Relaxed structures: amorphous Sn80In12Zn8 oxide

A learned potential made each cell by melting and quenching, and DFT then relaxed it at 0 K.

A cell of the glass, with its volume free (In4O65Sn28Zn3), relaxed in r2SCAN+rVV10:
100
Lattice="10.8995 0 0 0 10.8995 0 0 0 10.8995" pbc="T T T"
O 6.977 2.279 0.02
O 3.331 9.478 0.041
O 6.206 10.029 0.131
Sn 0.894 2.572 0.414
Sn 1.658 5.653 0.351
Sn 10.359 7.964 0.661
Zn 5.274 3.046 0.818
O 4.346 1.304 0.944
Sn 8.721 1.905 0.927
Sn 4.895 8.638 0.926
Sn 7.753 9.584 1.308
O 1.276 7.561 1.532
O 10.587 1.285 1.576
O 0.677 4.329 1.551
O 3.163 4.929 1.561
O 9.779 6.351 1.837
Sn 8.015 5.146 1.878
O 2.123 2.146 2.004
O 6.008 4.546 1.969
O 3.809 7.389 2.142
O 7.813 0.517 2.177
O 8.719 3.387 2.215
O 9.478 9.022 2.189
O 6.386 8.535 2.345
O 1.746 10.513 2.596
Sn 3.658 0.775 2.729
Sn 4.649 5.668 2.805
O 4.114 9.73 2.879
Sn 2.061 3.888 3.028
Sn 2.136 8.565 3.064
Sn 0.454 0.912 3.438
O 7.708 6.387 3.414
O 5.482 1.576 3.529
Sn 9.483 7.299 3.648
O 3.889 4.098 3.869
O 0.513 2.854 4.028
Sn 7.38 0.963 4.129
O 0.253 8.415 4.139
O 9.659 0.222 4.29
O 2.948 1.679 4.339
O 1.591 5.366 4.367
In 5.309 8.828 4.402
O 4.988 6.658 4.487
O 8.231 2.624 4.637
O 7.055 10.054 4.882
O 10.029 5.892 5.042
O 2.78 8.229 4.959
Sn 4.546 2.631 5.115
O 1.204 10.824 5.31
Sn 0.166 4.221 5.401
O 8.992 8.258 5.582
Sn 10.402 9.788 5.625
O 5.726 4.121 5.783
O 4.335 10.374 5.782
O 6.197 1.631 6.07
O 7.697 5.546 6.176
In 2.291 6.375 6.17
Sn 7.576 3.431 6.287
Sn 5.771 6.088 6.296
O 5.983 8.087 6.336
Sn 2.556 9.769 6.476
O 9.624 3.747 6.624
Sn 7.48 9.331 6.803
O 1.501 4.271 6.87
Sn 9.321 6.516 6.885
O 3.699 2.293 6.967
O 9.124 10.548 7.119
O 0.403 6.884 7.231
O 3.989 5.778 7.259
Sn 4.947 0.662 7.372
O 0.586 9.605 7.497
O 2.748 8.084 7.593
O 8.306 7.947 8.062
O 6.457 10.42 8.081
O 0.021 1.742 8.18
In 2.02 2.7 8.188
O 7.672 2.951 8.222
O 3.178 10.773 8.164
O 6.281 5.85 8.371
In 9.683 3.555 8.682
O 9.138 5.596 8.661
Sn 1.18 7.898 8.821
Sn 10.282 10.848 8.83
O 5.044 1.364 9.268
Sn 4.466 5.944 9.282
Zn 6.636 3.774 9.594
Sn 7.628 6.767 9.606
Zn 6.843 0.574 9.779
O 1.59 3.983 9.942
O 2.724 6.706 9.882
O 1.865 1.333 10.026
O 0.177 9.289 10.019
O 4.776 4.156 10.058
Sn 3.59 0.36 10.185
O 0.197 6.663 10.188
O 8.838 0.25 10.29
O 5.582 7.255 10.448
O 9.952 2.908 10.562
O 7.666 5.184 10.805
O 8.44 8.134 10.851

A cell of the glass, with its volume free (In4O65Sn28Zn3), relaxed in r2SCAN+rVV10:
100
Lattice="10.7907 0 0 0 10.7907 0 0 0 10.7907" pbc="T T T"
O 1.61 7.406 0.19
O 5.203 3.045 0.444
Sn 3.045 8.943 0.378
O 2.976 5.109 0.597
O 5.903 6.047 0.602
O 7.177 0.873 0.656
O 4.318 10.564 0.824
O 9.519 8.685 0.924
O 1.464 10.05 0.914
Sn 6.913 2.888 1.518
O 10.146 0.627 1.607
O 6.391 9.025 1.611
In 3.731 1.63 1.655
Sn 10.629 2.583 1.84
O 10.462 6.325 1.755
O 3.581 7.678 1.933
Sn 1.778 6.399 2.034
O 1.144 4.23 2.105
Sn 5.641 7.247 2.192
O 1.669 1.635 2.388
O 8.721 3.146 2.41
O 7.641 6.892 2.619
O 5.785 1.592 2.731
In 7.019 10.648 2.823
Sn 9.472 7.891 2.851
Sn 1.133 10.415 2.91
O 6.32 4.213 2.969
O 0.748 8.323 2.989
O 3.756 3.148 3.222
O 3.127 10.63 3.327
O 8.82 9.742 3.359
Sn 1.887 3.507 3.818
Zn 7.654 5.361 3.752
O 0.008 2.6 3.884
O 2.358 5.691 3.859
O 5.145 6.782 4.071
O 8.057 1.142 4.183
Sn 5.42 2.958 4.321
O 5.902 9.434 4.307
Sn 8.987 2.908 4.608
O 9.416 4.907 4.685
O 8.821 7.792 4.842
O 0.35 10.287 4.787
Sn 4.126 10.131 4.902
O 2.744 8.576 5.247
Sn 9.092 10.559 5.23
O 5.018 1.217 5.304
Sn 3.507 6.633 5.266
O 7.159 3.21 5.419
O 2.127 2.779 5.597
In 6.6 7.883 5.57
O 7.128 5.828 5.682
O 9.649 1.63 6.088
O 4.841 4.071 6.055
Sn 9.164 6.309 6.174
O 0.135 7.178 6.484
Sn 1.064 9.113 6.452
O 2.506 5.463 6.563
O 4.864 7.241 6.674
O 7.476 10.373 6.715
O 4.591 10.017 6.864
O 10.017 9.949 7.005
O 1.667 0.244 7.123
Sn 3.115 3.58 7.086
Sn 6.677 4.404 7.064
Sn 5.743 0.862 7.156
O 7.966 7.584 7.321
O 8.719 4.818 7.568
Sn 0 1.384 7.656
Zn 1.304 6.327 7.818
O 4.009 1.872 7.861
O 6.703 2.504 7.913
O 2.059 8.084 7.877
In 4.049 8.456 8.147
O 1.442 2.829 8.251
Sn 8.542 9.222 8.252
O 9.358 2.447 8.638
O 6.051 5.26 8.818
O 3.346 4.487 8.932
Sn 2.575 0.971 8.965
O 6.09 0.347 9.092
O 0.462 5.419 9.331
O 10.3 8.637 9.282
Sn 9.393 4.302 9.441
O 3.122 9.964 9.383
O 8.847 0.024 9.476
O 0.597 0.656 9.469
Sn 7.659 1.641 9.531
O 7.211 8.64 9.647
Zn 6.983 6.739 9.791
O 4.698 8.2 10.136
Sn 1.774 3.942 10.194
O 8.787 6.064 10.161
Sn 4.752 4.779 10.371
O 7.824 3.404 10.509
O 2.702 2.178 10.606
Sn 10.394 7.142 10.645
Sn 5.97 9.88 10.651
O 10.699 3.362 10.767
Sn 10.395 10.264 10.751

A cell of the glass, with its volume free (In4O65Sn28Zn3), relaxed in r2SCAN+rVV10:
100
Lattice="10.9345 0 0 0 10.9345 0 0 0 10.9345" pbc="T T T"
O 8.087 2.392 0.353
O 1.897 0.652 0.715
Sn 8.94 6.669 0.673
Sn 4.217 4.363 0.843
O 8.003 8.635 0.828
O 7.265 5.403 0.927
O 10.527 7.886 0.929
O 6.906 0.274 1.181
Sn 3.441 10.421 1.182
O 9.957 0.834 1.356
O 4.535 6.197 1.451
Sn 1.354 7.271 1.457
O 5.543 2.926 1.598
O 0.901 5.252 1.633
O 4.829 9.051 1.822
O 2.086 9.05 2.091
Zn 0.766 1.087 2.239
Sn 6.764 9.453 2.195
Sn 8.308 1.372 2.401
O 3.392 3.721 2.598
O 9.014 6.265 2.658
O 3.782 0.632 2.798
Sn 7.484 4.927 2.852
O 8.765 3.366 2.965
O 2.396 6.617 3.142
Sn 4.342 7.374 3.104
O 6.504 7.596 3.082
O 8.257 10.275 3.24
Sn 4.703 2.328 3.346
O 0.875 2.683 3.373
Sn 1.792 4.583 3.429
O 6.59 1.406 3.584
O 0.209 10.47 3.67
O 6.073 4.057 4.026
Sn 1.692 9.35 4.231
O 9.33 1.347 4.356
O 0.056 4.995 4.37
O 3.528 8.758 4.371
Sn 10.232 3.108 4.544
In 9.813 6.62 4.566
O 5.967 9.625 4.778
O 7.712 5.892 4.87
Sn 9.478 10.357 4.872
O 4.989 6.749 5.02
Sn 6.83 7.805 5.094
O 4.542 1.805 5.247
O 2.74 4.422 5.197
O 0.549 7.916 5.161
O 8.818 8.409 5.236
Sn 6.262 0.588 5.364
O 8.848 3.765 5.873
Sn 6.915 4.276 5.935
O 2.233 10.459 5.9
Zn 4.082 9.695 5.978
O 7.981 10.896 6.326
O 0.264 3.193 6.442
O 6.774 2.287 6.552
O 10.563 10.154 6.614
O 9.954 6.276 6.84
Sn 1.92 4.317 6.962
O 5.222 4.531 6.951
Sn 4.672 6.509 7.035
O 6.57 7.332 7.012
O 5.109 0.121 7.05
Sn 10.732 8.14 7.075
In 4.675 2.335 7.35
O 2.66 6.225 7.438
O 4.043 8.562 7.639
Sn 9.752 4.207 7.665
Sn 1.309 10.731 7.655
Zn 8.222 6.835 7.885
Sn 7.834 1.103 7.961
O 2.875 2.958 8.044
O 7.781 4.865 7.984
O 1.303 8.71 8.268
O 9.276 8.45 8.385
O 0.609 4.678 8.52
O 2.988 0.411 8.555
O 9.153 2.484 8.583
O 6.168 1.578 8.936
O 6.481 9.704 8.973
Sn 4.632 10.256 8.959
O 0.439 0.879 9.055
O 4.718 6.441 9.114
Sn 2.916 7.569 9.107
O 8.716 0.086 9.518
In 6.486 5.402 9.768
O 7.748 7.048 9.846
Sn 8.082 9.116 9.832
In 2.159 1.884 9.956
O 5.369 3.745 10.193
O 3.493 9.132 10.283
Sn 9.808 1.581 10.402
O 9.831 5.371 10.379
O 1.881 6.624 10.524
Sn 0.771 4.76 10.592
O 4.539 0.606 10.699
O 2.649 3.871 10.677
O 0.331 2.833 10.788
Sn 6.175 1.853 10.93

A cell of the glass, with its volume free (In4O65Sn28Zn3), relaxed in r2SCAN+rVV10:
100
Lattice="10.8509 0 0 0 10.8509 0 0 0 10.8509" pbc="T T T"
O 7.406 1.728 0.027
O 7.115 8.772 0.147
O 2.903 6.251 0.301
O 5.669 6.49 0.317
O 0.28 7.873 0.459
Sn 8.194 3.448 0.724
Sn 7.63 10.691 0.662
Sn 0.07 9.831 0.816
O 4.181 1.083 0.918
O 0.459 5.34 0.895
Sn 7.627 6.919 0.949
Sn 4.101 7.645 1.054
O 1.693 2.976 1.259
O 9.96 2.634 1.447
O 1.222 0.495 1.528
O 8.639 5.239 1.568
In 5.547 4.733 1.822
O 9.257 10.608 1.875
In 2.383 4.971 2.083
O 8.877 7.92 2.098
Sn 10.554 6.85 2.227
O 3.359 9.102 2.187
O 6.89 3.153 2.252
O 6.501 0.224 2.403
O 3.965 3.703 2.478
O 4.197 6.413 2.663
O 6.687 6.268 2.837
O 0.283 8.929 2.808
In 4.115 0.356 2.881
Sn 0.648 1.94 2.901
O 1.589 6.744 2.879
O 2.485 1.731 3.737
Sn 9.472 9.939 3.734
Sn 6.986 1.871 3.818
Zn 8.194 5.331 3.765
Sn 2.168 8.407 3.801
O 10.056 5.877 3.947
O 0.189 0.314 4.074
O 5.039 1.776 4.194
O 2.015 4.448 4.184
Sn 5.297 6.609 4.439
O 8.565 0.815 4.473
O 10.655 2.964 4.472
Sn 3.614 3.244 4.498
O 3.133 10.139 4.491
O 8.03 3.584 4.561
O 4.992 4.632 5.041
O 3.584 7.569 5.093
O 5.974 8.513 5.134
O 8.919 8.758 5.111
Sn 0.323 4.8 5.226
O 7.041 6.168 5.45
O 0.962 8.582 5.441
Sn 9.237 2.292 5.932
In 1.061 10.674 5.871
Sn 4.308 9.355 5.972
O 7.119 2.094 6.098
Zn 6.688 4.173 6.052
Sn 7.58 7.944 6.343
O 5.208 0.217 6.469
O 1.153 5.948 6.569
O 3.072 2.921 6.674
O 0.062 1.381 6.834
O 9.865 4.098 6.752
O 9.2 6.902 6.948
O 2.678 10.349 7.065
Sn 0.274 7.659 7.176
Zn 3.83 1.249 7.397
Sn 6.799 0.767 7.586
O 7.357 9.59 7.606
O 10.774 9.64 7.613
O 7.292 4.511 7.881
O 4.495 8.755 7.867
O 8.67 1.38 7.972
O 6.542 7.2 8.154
O 5.555 2.22 8.329
Sn 9.103 5.273 8.319
Sn 3.051 3.98 8.376
O 4.33 5.419 8.406
Sn 10.315 0.465 8.622
O 1.883 7.764 8.613
Sn 2.909 9.468 8.925
O 10.485 6.567 8.952
Sn 6.093 8.876 9.144
Sn 6.122 5.472 9.215
O 3.571 0.533 9.259
O 1.397 4.57 9.333
O 0.701 1.809 9.687
O 6.303 10.843 9.651
O 9.362 3.802 9.852
O 3.495 2.942 10.034
O 7.946 6.056 9.974
Sn 1.225 6.529 10.102
O 1.483 10.174 10.182
Sn 5.352 1.914 10.272
O 4.332 8.823 10.337
O 9.499 10.465 10.279
O 6.141 3.935 10.687
Sn 2.378 1.232 10.796
Sn 0.26 3.502 10.769

A cell of the glass, with its volume free (In4O64Sn28Zn2), relaxed in r2SCAN+rVV10:
98
Lattice="10.7981 0 0 0 10.7981 0 0 0 10.7981" pbc="T T T"
O 3.582 2.517 0.042
Sn 7.775 7.948 0.146
Sn 10.358 5.193 0.152
Sn 5.569 2.616 0.31
O 6.302 6.697 0.259
O 3.529 10.014 0.348
O 1.286 4.078 0.355
O 2.284 7.446 0.811
O 9.307 6.815 0.924
Sn 2.626 5.482 1.231
O 0.166 9.545 1.31
O 5.618 0.927 1.457
Sn 1.927 2.436 1.533
O 9.212 4.329 1.604
O 8.066 8.977 1.9
O 8.14 1.576 2.047
O 0.614 6.013 2.021
Sn 9.153 10.621 1.981
O 5.992 3.459 2.114
Sn 4.171 10.437 2.133
O 3.1 3.881 2.339
Sn 1.107 8.079 2.332
O 4.24 6.096 2.48
O 5.371 8.655 2.54
O 2.729 1.054 2.696
Sn 9.384 6.185 2.858
O 10.454 0.921 2.983
Sn 9.453 2.868 2.997
O 0.665 3.237 3.007
O 2.734 9.196 2.982
Sn 6.428 1.568 3.362
Sn 4.782 4.372 3.463
O 7.613 6.74 3.506
Sn 3.929 7.689 3.625
O 10.401 7.834 3.761
Sn 6.995 8.592 3.758
O 5.062 0.093 3.881
O 7.714 10.566 3.896
O 2.071 7.047 4.07
O 9.521 4.716 4.22
O 7.883 2.734 4.335
O 4.919 2.595 4.443
Zn 3.473 1.258 4.486
Zn 0.48 0.511 4.657
In 1.424 4.058 4.809
O 6.065 5.035 4.924
O 3.381 4.695 4.965
O 5.179 7.899 5.128
Sn 7.915 4.46 5.549
O 1.124 2.144 5.624
Sn 0.823 7.626 5.579
O 0.887 9.672 5.623
O 7.798 8.728 5.674
O 9.649 0.853 5.794
Sn 7.945 10.743 5.994
O 3.24 0.231 6.054
O 0.859 5.614 6.087
O 6.408 1.126 6.163
In 4.76 4.221 6.5
O 9.513 3.734 6.692
O 8.556 5.994 6.763
O 2.599 8.104 6.944
O 6.777 3.805 7.141
Sn 4.693 7.805 7.08
Sn 4.76 0.879 7.227
Sn 10.499 2.059 7.177
O 10.403 7.638 7.162
Sn 1.94 10.067 7.33
Sn 8.329 7.889 7.502
O 3.915 2.679 7.582
O 5.217 9.684 7.583
Sn 10.388 5.371 7.654
O 4.279 5.878 7.667
O 8.198 9.996 7.865
O 6.441 7.234 8.036
O 0.577 0.546 8.241
O 0.802 3.421 8.22
O 8.734 1.796 8.31
O 3.222 0.263 8.653
Sn 7.707 3.477 8.853
O 5.716 0.941 9.127
In 2.399 2.423 9.11
O 1.318 9.084 9.132
O 4.193 7.963 9.236
O 9.17 4.727 9.335
O 0.548 6.051 9.349
Sn 7.731 0.392 9.448
In 2.231 7.242 9.448
O 8.929 7.848 9.383
Sn 5.289 6.09 9.498
Sn 4.755 9.899 9.641
O 5.962 4.173 9.732
O 3.474 5.528 10.219
Sn 0.461 10.449 10.238
O 6.688 9.619 10.32
O 7.456 2.226 10.445
O 9.3 10.76 10.669
O 1.135 1.417 10.782

A cell of the glass, with its volume free (In4O63Sn27Zn3), relaxed in r2SCAN+rVV10:
97
Lattice="10.8867 0 0 0 10.8867 0 0 0 10.8867" pbc="T T T"
O 7.233 0.96 0.166
O 10.144 1.551 0.308
O 1.477 3.53 0.329
O 5.953 9.059 0.286
Sn 5.288 1.254 0.448
Sn 3.718 7.09 0.365
O 4.272 5.073 0.471
O 1.893 6.106 0.614
O 9.619 9.882 0.694
O 2.706 8.803 0.755
Sn 10.389 3.408 1.11
O 8.292 3.411 1.26
O 1.792 0.24 1.477
Sn 3.039 3.887 1.553
Zn 10.715 0.326 1.812
O 4.282 2.355 1.805
O 0.11 7.801 1.773
Zn 8.057 1.579 1.973
O 4.635 10.781 2.014
O 4.704 7.307 2.075
O 7.391 10.343 2.126
Sn 5.702 9.044 2.338
Zn 1.736 9.032 2.453
Sn 1.104 6.23 2.557
O 10.232 2.102 2.723
O 10.841 4.633 2.707
Sn 3.178 0.948 3.023
O 2.084 2.636 3.042
O 2.854 5.207 2.986
O 7.436 8.173 3.213
O 10.326 10.078 3.408
O 7.807 1.145 3.837
O 1.989 7.524 3.753
Sn 8.338 10.023 3.894
O 2.185 10.204 4.009
In 3.96 6.676 4.098
Sn 0.39 3.074 4.17
O 4.761 8.744 4.216
O 6.006 5.871 4.406
O 4.161 0.829 4.804
O 9.148 6.596 4.848
Sn 7.281 7.266 4.999
O 5.858 2.974 5.105
Sn 0.4 10.398 5.179
O 0.952 1.46 5.267
O 0.99 4.575 5.287
Sn 7.745 2.279 5.426
O 9.639 3.034 5.441
O 7.161 9.243 5.509
Sn 3.704 9.884 5.526
O 9.31 10.604 5.716
O 3.888 5.403 5.856
O 0.402 8.601 6.043
Sn 5.838 4.75 6.128
Sn 10.299 6.882 6.384
In 4.949 1.751 6.686
O 7.695 3.887 6.698
O 3.618 8.186 6.683
O 1.925 10.495 6.735
O 7.094 0.99 6.825
Sn 2.282 4.694 6.812
O 2.97 2.699 6.855
O 6.659 6.544 6.893
O 1.243 6.437 7.04
Sn 7.984 10.045 7.2
O 4.739 10.557 7.18
Sn 1.49 1.533 7.33
Sn 9.592 3.648 7.432
O 8.999 8.173 7.397
O 10.386 1.367 7.547
O 5.211 3.686 7.696
O 9.428 5.662 7.802
In 1.631 8.388 7.787
O 0.644 3.805 8.038
Sn 4.752 8.779 8.294
O 6.72 8.837 8.441
Sn 7.873 6.914 8.562
O 2.791 5.018 8.795
O 8.88 2.709 9.058
O 3 9.143 9.114
O 8.615 10.546 9.074
O 1.487 1.168 9.329
Sn 10.283 0.74 9.438
In 4.846 4.779 9.386
O 0.567 7.123 9.398
O 7.016 5.353 9.546
O 4.656 7.043 9.457
O 0.494 9.777 9.686
Sn 1.032 5.13 9.79
O 4.095 0.533 10.014
Sn 7.655 3.602 10.288
O 8.571 7.845 10.261
O 5.766 3.011 10.354
Sn 2.378 10.514 10.465
O 10.096 4.823 10.595
Sn 10.509 8.224 10.774
Sn 7.753 9.798 10.863
